Relaxed structures from a DFT study of these cases:
- tetrakis(dimethylamido)hafnium adsorbed on a full inhibitor layer of methanesulfonic acid (bound by MeSO3H → CH3SO3* + ½ H2; 5.7 per nm²) on bare Ru(0001)
- the reaction Hf(NMe2)4 → C8H23HfN4* + H* (by C-H scission; Hf(NMe2)4 = tetrakis(dimethylamido)hafnium) at a full inhibitor layer of methanesulfonic acid (bound by MeSO3H → CH3SO3* + ½ H2; 5.7 per nm²) on bare Ru(0001)
- the reaction Hf(NMe2)4 → Hf(NMe2)3* + NMe2* (Hf(NMe2)4 = tetrakis(dimethylamido)hafnium) at a full inhibitor layer of methanesulfonic acid (bound by MeSO3H → CH3SO3* + ½ H2; 5.7 per nm²) on bare Ru(0001)
- the reaction [CH3O3S]* + Hf(NMe2)4 → NMe2* + [CH3O3S]Hf(NMe2)3* (Hf(NMe2)4 = tetrakis(dimethylamido)hafnium) at a full inhibitor layer of methanesulfonic acid (bound by MeSO3H → CH3SO3* + ½ H2; 5.7 per nm²) on bare Ru(0001)
- tetrakis(dimethylamido)hafnium adsorbed on a full inhibitor layer of methanesulfonic acid (bound by MeSO3H → CH3SO3* + ½ H2; 5.7 per nm²), less one molecule per cell, on bare Ru(0001)
- the reaction Hf(NMe2)4 → C8H23HfN4* + H* (by C-H scission; Hf(NMe2)4 = tetrakis(dimethylamido)hafnium) at a full inhibitor layer of methanesulfonic acid (bound by MeSO3H → CH3SO3* + ½ H2; 5.7 per nm²), less one molecule per cell, on bare Ru(0001)
- the reaction [CH3O3S]* + Hf(NMe2)4 → NMe2* + [CH3O3S]Hf(NMe2)3* (Hf(NMe2)4 = tetrakis(dimethylamido)hafnium) at a full inhibitor layer of methanesulfonic acid (bound by MeSO3H → CH3SO3* + ½ H2; 5.7 per nm²), less one molecule per cell, on bare Ru(0001)
- the reaction Hf(NMe2)4 → Hf(NMe2)3* + NMe2* (Hf(NMe2)4 = tetrakis(dimethylamido)hafnium) at a full inhibitor layer of methanesulfonic acid (bound by MeSO3H → CH3SO3* + ½ H2; 5.7 per nm²), less one molecule per cell, on bare Ru(0001)

They can include metastable forms and reference structures, such as a clean host or a free molecule. Learned potentials proposed many of the starting structures, and made any amorphous part.

A slab (C17H51HfN4O27Ru100S9), relaxed in r2SCAN+rVV10 with the first 50 atoms held:
209
Lattice="13.485 0 0 -6.7425 11.6784 0 0 0 32.5" pbc="T T F"
Ru 0 1.557 6
Ru 2.697 1.557 6
Ru 5.394 1.557 6
Ru 8.091 1.557 6
Ru 10.788 1.557 6
Ru -1.349 3.893 6
Ru 1.348 3.893 6
Ru 4.045 3.893 6
Ru 6.742 3.893 6
Ru 9.439 3.893 6
Ru -2.697 6.229 6
Ru 0 6.229 6
Ru 2.697 6.229 6
Ru 5.394 6.229 6
Ru 8.091 6.229 6
Ru -4.046 8.564 6
Ru -1.349 8.564 6
Ru 1.348 8.564 6
Ru 4.045 8.564 6
Ru 6.742 8.564 6
Ru -5.394 10.9 6
Ru -2.697 10.9 6
Ru 0 10.9 6
Ru 2.697 10.9 6
Ru 5.394 10.9 6
Ru 1.348 0.779 8.126
Ru 4.045 0.779 8.126
Ru 6.742 0.779 8.126
Ru 9.439 0.779 8.126
Ru 12.136 0.779 8.126
Ru 0 3.114 8.126
Ru 2.697 3.114 8.126
Ru 5.394 3.114 8.126
Ru 8.091 3.114 8.126
Ru 10.788 3.114 8.126
Ru -1.349 5.45 8.126
Ru 1.348 5.45 8.126
Ru 4.045 5.45 8.126
Ru 6.742 5.45 8.126
Ru 9.439 5.45 8.126
Ru -2.697 7.786 8.126
Ru 0 7.786 8.126
Ru 2.697 7.786 8.126
Ru 5.394 7.786 8.126
Ru 8.091 7.786 8.126
Ru -4.046 10.121 8.126
Ru -1.349 10.121 8.126
Ru 1.348 10.121 8.126
Ru 4.045 10.121 8.126
Ru 6.742 10.121 8.126
Ru 1.353 3.886 10.248
Ru 9.444 3.897 10.247
Ru 4.046 8.564 10.248
Ru 5.39 10.901 10.243
Ru 8.093 1.549 10.261
Ru 0.004 1.555 10.257
Ru 2.704 1.552 10.262
Ru 5.396 1.552 10.268
Ru 10.784 1.555 10.259
Ru -1.346 3.895 10.257
Ru 4.046 3.89 10.254
Ru 6.742 3.896 10.254
Ru -2.696 6.231 10.259
Ru -0.003 6.227 10.254
Ru 2.701 6.227 10.252
Ru 5.396 6.227 10.253
Ru 8.094 6.226 10.256
Ru -4.042 8.564 10.258
Ru -1.35 8.58 10.275
Ru 1.348 8.571 10.262
Ru 6.742 8.562 10.25
Ru -5.39 10.905 10.254
Ru -2.68 10.895 10.281
Ru -0.011 10.891 10.289
Ru 2.689 10.9 10.262
Ru 1.349 0.779 12.291
Ru 4.059 0.772 12.302
Ru 6.745 0.78 12.306
Ru 9.445 0.779 12.3
Ru 12.146 0.773 12.28
Ru 0.004 3.121 12.282
Ru 2.702 3.121 12.287
Ru 5.398 3.121 12.286
Ru 8.108 3.123 12.259
Ru 10.784 3.111 12.281
Ru -1.346 5.445 12.29
Ru 1.353 5.433 12.263
Ru 4.047 5.439 12.281
Ru 9.435 5.446 12.291
Ru 6.754 5.455 12.289
Ru -2.696 7.79 12.287
Ru 0.006 7.782 12.28
Ru 2.705 7.782 12.28
Ru 5.387 7.791 12.277
Ru 8.087 7.784 12.283
Ru -4.05 10.12 12.285
Ru 1.342 10.118 12.311
Ru 4.052 10.114 12.272
Ru 6.729 10.127 12.26
Ru -1.351 10.111 12.392
O 8.05 3.121 14.374
O 1.37 5.515 14.385
O -2.697 7.636 14.414
O 0.156 7.65 14.404
O 5.321 7.657 14.444
O -4.249 10.07 14.418
O 3.966 10.143 14.413
O 6.783 10.076 14.378
O 9.506 0.608 14.521
O 1.474 0.888 14.486
O 3.925 0.858 14.469
O 12.206 0.917 14.454
O 6.801 1.01 14.497
O 2.719 3.004 14.461
O 10.884 2.992 14.45
O -0.145 3.097 14.459
O 5.578 3.111 14.479
O -1.494 5.502 14.478
O 4.196 5.468 14.452
O 9.539 5.521 14.471
O 6.65 5.592 14.484
O 2.592 7.654 14.461
O 8.031 7.953 14.465
O 1.5 10.196 14.506
O -1.378 10.044 14.685
S -1.344 2.336 14.844
S 6.833 2.437 14.845
S 5.382 6.244 14.849
S 1.361 6.926 14.823
S 8.007 9.381 14.83
S 2.71 1.589 14.866
S -2.716 6.234 14.863
S 2.761 10.856 14.871
S -1.478 9.862 16.142
H 5.246 0.486 16.488
H 0.15 11.512 16.519
C 2.737 1.593 16.628
C 12.126 2.334 16.608
C 6.988 2.629 16.593
C -2.706 6.335 16.613
C 5.337 6.281 16.609
C 1.353 6.804 16.571
C 7.861 9.435 16.58
C 2.897 10.764 16.628
H 7.177 3.691 16.745
O -0.612 8.823 16.694
O -2.837 9.771 16.666
H 2.205 6.183 16.844
H 0.419 6.323 16.847
H 6.882 9.018 16.809
H 11.167 1.932 16.929
H 7.851 2.051 16.918
H 3.583 2.201 16.941
H -1.236 3.361 16.946
H -3.618 6.851 16.903
H -1.841 6.94 16.892
H 4.477 6.88 16.901
H 2.811 9.714 16.901
H -5.571 10.48 16.878
H 3.881 11.148 16.89
C -0.868 11.361 16.856
H 2.855 0.559 16.958
H -0.539 1.707 16.951
H 1.808 2.038 16.977
H -2.684 5.329 17.029
H 5.243 5.259 16.97
H 6.263 6.734 16.956
H 1.38 7.803 16.994
H -4.798 8.886 17.018
H 6.086 2.305 17.102
H 2.103 11.343 17.093
H 8.159 5.598 17.574
H -0.932 11.255 17.939
H 9.557 3.583 18.069
H -0.102 4.998 18.521
C 8.058 5.744 18.663
H 7.957 6.817 18.85
H -2.954 8.282 18.879
H 7.112 5.261 18.963
H 0.128 7.522 18.988
C 9.339 3.79 19.13
H -4.313 9.323 19.308
H 8.426 3.227 19.386
N 9.182 5.204 19.387
H -1.117 4.061 19.626
C -0.429 4.912 19.57
H 10.152 3.369 19.73
C -3.381 8.885 19.693
H -2.673 9.711 19.855
C -0.162 7.259 20.014
N -1.059 6.118 20.054
H 0.461 4.651 20.163
H -0.646 8.138 20.446
Hf -3.009 6.189 20.641
H 0.754 7.063 20.592
N -3.601 8.101 20.895
H -5.112 9.327 21.712
C -4.144 8.878 21.981
H 8.307 4.891 22.194
H -3.474 9.703 22.264
N 10.377 5.184 22.407
C 9.117 4.66 22.892
H -1.073 5.242 22.904
H -4.294 8.249 22.86
H 9.149 3.565 23.011
C -2.015 4.852 23.295
H -1.908 3.763 23.418
H 8.849 5.083 23.872
H -2.167 5.275 24.299

A slab (C17H51HfN4O27Ru100S9), relaxed in r2SCAN+rVV10 with the first 50 atoms held:
209
Lattice="13.485 0 0 -6.7425 11.6784 0 0 0 32.5" pbc="T T F"
Ru 0 1.557 6
Ru 2.697 1.557 6
Ru 5.394 1.557 6
Ru 8.091 1.557 6
Ru 10.788 1.557 6
Ru -1.349 3.893 6
Ru 1.348 3.893 6
Ru 4.045 3.893 6
Ru 6.742 3.893 6
Ru 9.439 3.893 6
Ru -2.697 6.229 6
Ru 0 6.229 6
Ru 2.697 6.229 6
Ru 5.394 6.229 6
Ru 8.091 6.229 6
Ru -4.046 8.564 6
Ru -1.349 8.564 6
Ru 1.348 8.564 6
Ru 4.045 8.564 6
Ru 6.742 8.564 6
Ru -5.394 10.9 6
Ru -2.697 10.9 6
Ru 0 10.9 6
Ru 2.697 10.9 6
Ru 5.394 10.9 6
Ru 1.348 0.779 8.126
Ru 4.045 0.779 8.126
Ru 6.742 0.779 8.126
Ru 9.439 0.779 8.126
Ru 12.136 0.779 8.126
Ru 0 3.114 8.126
Ru 2.697 3.114 8.126
Ru 5.394 3.114 8.126
Ru 8.091 3.114 8.126
Ru 10.788 3.114 8.126
Ru -1.349 5.45 8.126
Ru 1.348 5.45 8.126
Ru 4.045 5.45 8.126
Ru 6.742 5.45 8.126
Ru 9.439 5.45 8.126
Ru -2.697 7.786 8.126
Ru 0 7.786 8.126
Ru 2.697 7.786 8.126
Ru 5.394 7.786 8.126
Ru 8.091 7.786 8.126
Ru -4.046 10.121 8.126
Ru -1.349 10.121 8.126
Ru 1.348 10.121 8.126
Ru 4.045 10.121 8.126
Ru 6.742 10.121 8.126
Ru 1.353 3.886 10.248
Ru 9.444 3.897 10.247
Ru 4.047 8.564 10.247
Ru 6.742 8.561 10.25
Ru 5.39 10.901 10.243
Ru 8.093 1.549 10.261
Ru 0.004 1.555 10.257
Ru 2.704 1.552 10.261
Ru 5.396 1.551 10.267
Ru 10.784 1.555 10.259
Ru -1.346 3.895 10.257
Ru 4.046 3.89 10.254
Ru 6.743 3.896 10.253
Ru -2.695 6.231 10.259
Ru -0.004 6.227 10.254
Ru 2.701 6.226 10.251
Ru 5.396 6.227 10.253
Ru 8.094 6.226 10.256
Ru -4.041 8.564 10.258
Ru -1.35 8.579 10.275
Ru 1.348 8.571 10.261
Ru -5.39 10.904 10.254
Ru -2.68 10.894 10.281
Ru -0.011 10.891 10.288
Ru 2.689 10.899 10.261
Ru 1.348 0.779 12.291
Ru 4.058 0.771 12.302
Ru 6.745 0.78 12.306
Ru 9.445 0.778 12.3
Ru 12.146 0.773 12.28
Ru 0.003 3.121 12.282
Ru 2.703 3.12 12.287
Ru 5.398 3.121 12.285
Ru 8.108 3.123 12.26
Ru 10.783 3.11 12.281
Ru -1.345 5.445 12.292
Ru 1.353 5.433 12.264
Ru 4.048 5.438 12.282
Ru 9.435 5.446 12.291
Ru 6.754 5.455 12.288
Ru -2.696 7.79 12.287
Ru 0.007 7.781 12.28
Ru 2.705 7.781 12.278
Ru 5.387 7.791 12.277
Ru 8.088 7.784 12.283
Ru -4.05 10.119 12.285
Ru 1.342 10.118 12.31
Ru 4.052 10.113 12.273
Ru 6.729 10.127 12.26
Ru -1.351 10.111 12.393
O 10.882 2.99 14.45
O 8.049 3.119 14.376
O 1.375 5.516 14.387
O -2.696 7.636 14.415
O 0.16 7.65 14.404
O 5.323 7.657 14.445
O -4.249 10.071 14.42
O 3.965 10.144 14.414
O 6.783 10.076 14.378
O 9.504 0.608 14.518
O 1.471 0.888 14.484
O 3.923 0.858 14.469
O 12.205 0.916 14.453
O 6.8 1.008 14.496
O 2.717 3.005 14.461
O -0.147 3.096 14.459
O 5.576 3.11 14.476
O -1.495 5.502 14.481
O 4.199 5.467 14.453
O 9.538 5.52 14.468
O 6.653 5.591 14.482
O 2.596 7.656 14.454
O 8.033 7.953 14.465
O 1.499 10.196 14.503
O -1.381 10.043 14.683
S -1.346 2.335 14.843
S 6.831 2.435 14.844
S 5.386 6.243 14.848
S 1.367 6.928 14.822
S 8.007 9.382 14.83
S 2.708 1.589 14.865
S -2.717 6.233 14.863
S 2.759 10.857 14.869
S -1.474 9.856 16.141
H 5.229 0.48 16.479
H 0.137 11.518 16.523
C 2.73 1.592 16.626
C 12.123 2.332 16.606
C 6.98 2.624 16.592
C -2.716 6.33 16.614
C 5.345 6.278 16.608
C 1.374 6.811 16.57
C 7.861 9.437 16.579
C 2.889 10.769 16.626
H 7.162 3.685 16.748
O -0.591 8.828 16.687
O -2.83 9.743 16.669
H 2.232 6.197 16.836
H 6.888 9.005 16.809
H -0.528 1.725 16.949
H 11.174 1.908 16.927
H 7.843 2.049 16.92
H 3.58 2.193 16.943
H -1.263 3.362 16.943
H 0.446 6.324 16.855
H -3.627 6.851 16.9
H -1.849 6.927 16.902
H 4.477 6.863 16.904
H 2.807 9.72 16.901
H -5.589 10.483 16.874
H 3.87 11.159 16.891
C -0.882 11.361 16.855
H 2.838 0.558 16.956
H 1.803 2.045 16.972
H -2.705 5.323 17.026
H 5.269 5.254 16.969
H 6.264 6.744 16.953
H 1.397 7.811 16.99
H -4.789 8.902 17.017
H 6.077 2.294 17.095
H 2.09 11.345 17.084
H 8.157 5.562 17.59
H -0.953 11.259 17.937
H 9.546 3.539 18.097
H -0.308 5.075 18.398
C 8.04 5.696 18.679
H 7.928 6.766 18.874
H -0.149 7.654 18.86
H -3.085 8.348 18.946
H 7.093 5.205 18.961
C 9.318 3.743 19.157
H 8.403 3.179 19.402
N 9.157 5.157 19.413
H -4.511 9.283 19.409
C -0.508 4.986 19.477
H -1.144 4.106 19.617
H 10.127 3.322 19.762
C -3.553 8.89 19.779
C -0.289 7.346 19.904
H 0.455 4.772 19.966
N -1.13 6.168 20.026
H -2.901 9.752 19.983
H 0.702 7.168 20.349
H -0.74 8.189 20.433
Hf -3.057 6.164 20.676
N -3.728 8.049 20.95
H 8.171 9.147 21.808
C -4.319 8.752 22.062
H 8.313 4.998 22.344
N 10.411 5.127 22.427
H -3.703 9.609 22.373
H -1.014 5.018 22.785
H -4.427 8.087 22.92
C 9.147 4.68 22.977
H 9.101 3.583 23.057
C -1.954 4.688 23.23
H -1.924 3.591 23.319
H 8.974 5.086 23.985
H -2.006 5.09 24.252

A slab (C17H51HfN4O27Ru100S9), relaxed in r2SCAN+rVV10 with the first 50 atoms held:
209
Lattice="13.485 0 0 -6.7425 11.6784 0 0 0 32.5" pbc="T T F"
Ru 0 1.557 6
Ru 2.697 1.557 6
Ru 5.394 1.557 6
Ru 8.091 1.557 6
Ru 10.788 1.557 6
Ru -1.349 3.893 6
Ru 1.348 3.893 6
Ru 4.045 3.893 6
Ru 6.742 3.893 6
Ru 9.439 3.893 6
Ru -2.697 6.229 6
Ru 0 6.229 6
Ru 2.697 6.229 6
Ru 5.394 6.229 6
Ru 8.091 6.229 6
Ru -4.046 8.564 6
Ru -1.349 8.564 6
Ru 1.348 8.564 6
Ru 4.045 8.564 6
Ru 6.742 8.564 6
Ru -5.394 10.9 6
Ru -2.697 10.9 6
Ru 0 10.9 6
Ru 2.697 10.9 6
Ru 5.394 10.9 6
Ru 1.348 0.779 8.126
Ru 4.045 0.779 8.126
Ru 6.742 0.779 8.126
Ru 9.439 0.779 8.126
Ru 12.136 0.779 8.126
Ru 0 3.114 8.126
Ru 2.697 3.114 8.126
Ru 5.394 3.114 8.126
Ru 8.091 3.114 8.126
Ru 10.788 3.114 8.126
Ru -1.349 5.45 8.126
Ru 1.348 5.45 8.126
Ru 4.045 5.45 8.126
Ru 6.742 5.45 8.126
Ru 9.439 5.45 8.126
Ru -2.697 7.786 8.126
Ru 0 7.786 8.126
Ru 2.697 7.786 8.126
Ru 5.394 7.786 8.126
Ru 8.091 7.786 8.126
Ru -4.046 10.121 8.126
Ru -1.349 10.121 8.126
Ru 1.348 10.121 8.126
Ru 4.045 10.121 8.126
Ru 6.742 10.121 8.126
Ru 8.092 6.223 10.244
Ru -5.396 10.901 10.249
Ru -2.685 10.9 10.238
Ru 5.39 10.899 10.243
Ru 0.004 1.552 10.261
Ru 2.699 1.552 10.262
Ru 5.392 1.556 10.264
Ru 8.095 1.555 10.264
Ru 10.786 1.552 10.262
Ru -1.348 3.895 10.257
Ru 1.356 3.89 10.257
Ru 4.044 3.891 10.266
Ru 6.743 3.896 10.266
Ru 9.438 3.897 10.255
Ru -2.697 6.232 10.256
Ru -0.002 6.226 10.259
Ru 2.701 6.227 10.266
Ru 5.395 6.229 10.262
Ru -4.045 8.566 10.256
Ru -1.353 8.57 10.255
Ru 1.352 8.566 10.261
Ru 4.048 8.565 10.264
Ru 6.742 8.567 10.255
Ru -0.004 10.894 10.25
Ru 2.698 10.901 10.261
Ru 1.346 0.75 12.302
Ru 4.05 0.743 12.304
Ru 6.73 0.761 12.289
Ru 9.444 0.776 12.303
Ru 12.154 0.764 12.296
Ru 0.002 3.119 12.276
Ru 2.7 3.106 12.306
Ru 5.392 3.114 12.3
Ru 8.099 3.12 12.289
Ru 10.784 3.112 12.283
Ru 1.35 5.44 12.291
Ru 4.052 5.442 12.296
Ru -1.354 5.453 12.288
Ru 6.76 5.467 12.303
Ru 9.428 5.46 12.297
Ru -2.705 7.819 12.304
Ru -0.006 7.801 12.283
Ru 2.7 7.786 12.299
Ru 5.406 7.805 12.301
Ru 8.093 7.81 12.272
Ru -4.04 10.108 12.277
Ru -1.367 10.116 12.274
Ru 1.332 10.119 12.294
Ru 4.07 10.114 12.301
Ru 6.76 10.111 12.278
H -5.386 9.37 13.37
O 6.736 0.904 14.432
O 7.992 3.026 14.427
O 10.896 3.01 14.429
O -0.131 3.094 14.401
O -1.513 5.544 14.44
O 4.225 5.508 14.446
O 1.312 5.582 14.442
O 0.106 7.736 14.422
O 1.463 10.195 14.445
O 9.462 0.612 14.493
O 3.907 0.744 14.471
O 1.471 0.758 14.479
O 12.197 0.931 14.462
O 2.701 2.89 14.461
O 5.544 3.039 14.483
O 6.682 5.619 14.502
O 9.517 5.567 14.472
O -2.733 7.678 14.477
O 2.551 7.691 14.496
O 5.386 7.688 14.477
O 3.929 10.161 14.468
S -1.333 2.357 14.849
S 2.697 1.477 14.899
S 6.773 2.315 14.863
S -2.728 6.257 14.884
S 5.412 6.266 14.882
S 1.303 6.996 14.867
S 2.701 10.869 14.886
H 7.878 8.36 15.209
H 6.566 10.093 15.327
C 8.252 8.419 16.233
H -4.173 8.674 16.221
C 6.753 10.193 16.399
C 2.683 1.495 16.649
C 6.846 2.276 16.615
C -1.278 2.426 16.587
C -2.66 6.226 16.631
C 5.32 6.275 16.633
C 1.194 6.979 16.621
C 2.671 10.8 16.639
H 8.148 7.448 16.72
H -0.42 1.849 16.917
H 7.837 1.908 16.877
H -1.151 3.466 16.878
H -2.5 5.194 16.934
H 0.418 6.263 16.883
H 4.428 6.838 16.897
H -1.858 6.893 16.946
H 2.766 9.751 16.915
H 2.625 0.468 17.007
H 6.076 1.59 16.972
H 3.615 1.948 16.979
H 11.301 1.997 17.005
H 1.826 2.082 16.974
H 6.72 3.293 16.98
H 5.246 5.245 16.976
H -3.594 6.602 17.037
H 2.15 6.66 17.029
H 6.2 6.77 17.036
H 0.906 7.975 16.956
N 7.549 9.421 17.019
H 6.232 10.971 16.951
H 1.708 11.191 16.967
H 3.508 11.367 17.047
O -1.646 11.321 17.332
O -1.457 8.921 17.807
H 5.085 9.282 18.052
S -2.027 10.203 18.171
O -3.521 10.128 18.307
H 8.432 5.558 18.534
O 11.845 0.283 18.687
H 4.464 7.887 18.971
H 7.01 6.476 19.092
C 4.954 8.876 19.054
O -6.037 11.475 19.107
H -2.798 6.415 19.174
C 8.046 6.228 19.326
O -0.093 2.062 19.37
Hf -5.325 9.406 19.363
S 13.018 0.667 19.458
N 8.835 7.431 19.459
H 4.238 9.533 19.575
N 6.208 8.768 19.758
C -1.444 10.588 19.803
H -0.356 10.563 19.772
C -3.311 7.075 19.888
H -2.687 7.958 20.012
H -1.796 11.582 20.066
H 8.048 5.632 20.254
H -1.828 9.857 20.512
H 2.384 0.323 20.816
H -3.331 6.534 20.848
H 5.529 7.102 20.883
C 5.968 8.103 21.025
C 12.643 0.304 21.148
N -4.567 9.944 21.22
H 5.759 10.907 21.238
H 11.732 0.845 21.399
H 6.889 7.981 21.595
C -4.21 11.287 21.627
H 5.26 8.666 21.656
H -0.016 0.639 21.77
H -3.159 11.346 21.951
H -4.544 8.011 22.057
C -4.314 9.042 22.325
H -4.806 11.62 22.492
H -3.259 9.077 22.643
H -4.916 9.307 23.209

A slab (C17H51HfN4O27Ru100S9), relaxed in r2SCAN+rVV10 with the first 50 atoms held:
209
Lattice="13.485 0 0 -6.7425 11.6784 0 0 0 32.5" pbc="T T F"
Ru 0 1.557 6
Ru 2.697 1.557 6
Ru 5.394 1.557 6
Ru 8.091 1.557 6
Ru 10.788 1.557 6
Ru -1.349 3.893 6
Ru 1.348 3.893 6
Ru 4.045 3.893 6
Ru 6.742 3.893 6
Ru 9.439 3.893 6
Ru -2.697 6.229 6
Ru 0 6.229 6
Ru 2.697 6.229 6
Ru 5.394 6.229 6
Ru 8.091 6.229 6
Ru -4.046 8.564 6
Ru -1.349 8.564 6
Ru 1.348 8.564 6
Ru 4.045 8.564 6
Ru 6.742 8.564 6
Ru -5.394 10.9 6
Ru -2.697 10.9 6
Ru 0 10.9 6
Ru 2.697 10.9 6
Ru 5.394 10.9 6
Ru 1.348 0.779 8.126
Ru 4.045 0.779 8.126
Ru 6.742 0.779 8.126
Ru 9.439 0.779 8.126
Ru 12.136 0.779 8.126
Ru 0 3.114 8.126
Ru 2.697 3.114 8.126
Ru 5.394 3.114 8.126
Ru 8.091 3.114 8.126
Ru 10.788 3.114 8.126
Ru -1.349 5.45 8.126
Ru 1.348 5.45 8.126
Ru 4.045 5.45 8.126
Ru 6.742 5.45 8.126
Ru 9.439 5.45 8.126
Ru -2.697 7.786 8.126
Ru 0 7.786 8.126
Ru 2.697 7.786 8.126
Ru 5.394 7.786 8.126
Ru 8.091 7.786 8.126
Ru -4.046 10.121 8.126
Ru -1.349 10.121 8.126
Ru 1.348 10.121 8.126
Ru 4.045 10.121 8.126
Ru 6.742 10.121 8.126
Ru 8.092 6.223 10.244
Ru -5.396 10.901 10.249
Ru -2.685 10.9 10.238
Ru -0.004 10.894 10.25
Ru 5.39 10.899 10.243
Ru 0.004 1.552 10.261
Ru 2.699 1.552 10.262
Ru 5.392 1.556 10.264
Ru 8.095 1.555 10.264
Ru 10.785 1.553 10.262
Ru -1.349 3.895 10.257
Ru 1.355 3.89 10.257
Ru 4.044 3.891 10.265
Ru 6.743 3.896 10.266
Ru 9.438 3.897 10.255
Ru -2.698 6.232 10.256
Ru -0.002 6.226 10.259
Ru 2.701 6.227 10.266
Ru 5.395 6.229 10.262
Ru -4.045 8.566 10.256
Ru -1.353 8.57 10.255
Ru 1.352 8.566 10.261
Ru 4.048 8.565 10.264
Ru 6.742 8.567 10.255
Ru 2.698 10.901 10.261
Ru 1.346 0.749 12.302
Ru 4.05 0.743 12.304
Ru 6.73 0.761 12.289
Ru 9.444 0.775 12.303
Ru 12.154 0.764 12.297
Ru 0.002 3.119 12.277
Ru 2.7 3.106 12.305
Ru 5.392 3.114 12.3
Ru 8.099 3.12 12.29
Ru 10.784 3.112 12.284
Ru 1.35 5.44 12.291
Ru 4.051 5.442 12.296
Ru -1.354 5.453 12.289
Ru 6.76 5.467 12.303
Ru 9.428 5.46 12.298
Ru -2.705 7.819 12.304
Ru -0.006 7.801 12.283
Ru 2.7 7.786 12.299
Ru 5.406 7.805 12.301
Ru 8.093 7.81 12.272
Ru -4.04 10.108 12.276
Ru -1.367 10.116 12.274
Ru 1.332 10.119 12.294
Ru 4.07 10.114 12.301
Ru 6.759 10.111 12.278
H -5.385 9.372 13.367
O 6.736 0.903 14.432
O 7.993 3.025 14.427
O 10.897 3.01 14.431
O -0.13 3.094 14.402
O -1.514 5.544 14.441
O 4.224 5.505 14.444
O 1.311 5.581 14.442
O 0.106 7.735 14.422
O 1.462 10.194 14.444
O 9.462 0.611 14.494
O 3.907 0.744 14.472
O 1.471 0.758 14.479
O 12.198 0.931 14.463
O 2.701 2.89 14.458
O 5.544 3.037 14.484
O 6.681 5.619 14.503
O 9.516 5.571 14.473
O -2.729 7.68 14.476
O 2.551 7.689 14.496
O 5.383 7.686 14.476
O 3.928 10.16 14.468
S 2.697 1.478 14.898
S 6.773 2.313 14.864
S -1.331 2.357 14.85
S -2.728 6.259 14.885
S 5.409 6.265 14.882
S 1.303 6.995 14.867
S 2.699 10.867 14.886
H 7.863 8.36 15.181
H 6.555 10.094 15.314
C 8.238 8.41 16.206
H -4.188 8.669 16.194
C 6.74 10.182 16.387
C 2.682 1.503 16.648
C 6.847 2.272 16.615
C -1.276 2.427 16.59
C -2.659 6.231 16.632
C 5.313 6.273 16.632
C 1.195 6.977 16.621
C 2.667 10.797 16.638
H 8.137 7.433 16.68
H -0.423 1.843 16.922
H 7.84 1.909 16.877
H -1.144 3.466 16.879
H -2.533 5.194 16.937
H 0.416 6.264 16.884
H 4.413 6.825 16.893
H -1.836 6.872 16.944
H 2.762 9.747 16.912
H 6.218 10.955 16.945
H 2.614 0.478 17.011
H 6.08 1.582 16.972
H 3.616 1.95 16.978
H 11.3 2.004 17.007
H 1.829 2.1 16.967
H 6.716 3.288 16.982
H 5.25 5.242 16.975
H -3.579 6.64 17.04
H 2.15 6.652 17.028
H 6.184 6.778 17.039
H 0.913 7.974 16.957
N 7.533 9.403 17
H 1.703 11.186 16.965
H 3.503 11.364 17.049
O -1.664 11.32 17.338
O -1.481 8.919 17.816
H 5.065 9.292 18.048
S -2.051 10.203 18.174
O -3.546 10.13 18.303
H 8.473 5.528 18.493
O 11.806 0.278 18.668
H 4.415 7.891 18.936
H 7.033 6.42 19.047
C 4.934 8.862 19.04
O -6.088 11.426 19.097
H -2.773 6.412 19.183
C 8.071 6.186 19.286
Hf -5.345 9.368 19.342
O -0.115 2.017 19.409
N 8.84 7.401 19.436
S 12.977 0.626 19.459
H 4.242 9.524 19.586
N 6.193 8.701 19.723
C -1.476 10.589 19.81
H -0.388 10.569 19.783
C -3.309 7.062 19.889
H -2.699 7.953 20.028
H -1.834 11.582 20.072
H 8.075 5.585 20.21
H -1.86 9.856 20.516
H 2.339 0.29 20.802
H -3.34 6.517 20.847
H 5.463 7.03 20.807
C 5.955 8.004 20.973
C 12.579 0.224 21.135
N -4.605 9.909 21.206
H 5.683 10.826 21.194
H 11.672 0.767 21.391
H 6.884 7.816 21.511
H 5.291 8.576 21.644
C -4.263 11.255 21.615
H -0.083 0.53 21.774
H -4.579 7.978 22.045
H -3.217 11.319 21.955
C -4.366 9.011 22.316
H -4.873 11.587 22.472
H -3.317 9.056 22.655
H -4.988 9.269 23.189
